Relaxed surfaces of SmSeO5H (P-1)

Miller indices refer to the conventional cell with roughly a = 5.9 Å, b = 5.9 Å, c = 6.6 Å, alpha = 102.4°, beta = 102.4°, gamma = 73.6°. A slab's termination, or an adsorbate's site, needn't be the most stable one. Unless it was free, the lattice is the bulk crystal's, which may come from another functional.

A (1-10) slab (6 H, 30 O, 6 Se and 6 Sm atoms), relaxed in r2SCAN+rVV10:
48
Lattice="6.7056 0 0 2.4902 8.9998 0 0 0 25.2881" pbc="T T F"
O 7.608 6.174 7.695
O 1.772 2.823 7.829
H 7.343 8.825 7.965
O 8.241 8.945 8.287
O 5.164 6.777 8.7
Se 6.526 5.889 8.891
O 4.144 2.241 9.011
Sm 2.795 7.138 9.026
Sm 6.566 1.931 9.077
Se 2.801 3.177 9.058
O 6.184 4.311 9.109
O 3.16 4.761 9.173
O 1.316 0.16 9.269
H 2.222 0.238 9.576
O 7.367 6.492 10.221
O 1.876 2.725 10.38
O 6.216 1.595 11.371
O 2.912 7.27 11.38
H 5.758 4.177 12.158
O 6.681 4.274 12.405
O 1.899 0.219 12.587
O 3.967 2.353 12.649
Sm 7.605 6.339 12.591
O 5.178 6.617 12.639
Se 3.939 7.666 12.632
Se 5.206 1.304 12.656
Sm 1.54 2.631 12.698
O 7.246 8.751 12.702
O 2.463 4.695 12.883
H 3.387 4.793 13.13
O 6.233 1.7 13.908
O 2.929 7.375 13.917
O 7.269 6.245 14.908
O 1.778 2.478 15.068
H 6.923 8.732 15.712
O 7.829 8.81 16.019
O 5.985 4.208 16.115
O 2.961 4.659 16.179
Se 6.344 5.793 16.23
Sm 2.579 7.039 16.211
Sm 6.35 1.832 16.262
O 5.001 6.729 16.277
Se 2.619 3.081 16.397
O 3.981 2.193 16.588
O 0.904 0.025 17.001
H 1.802 0.145 17.323
O 7.373 6.147 17.459
O 1.537 2.796 17.593
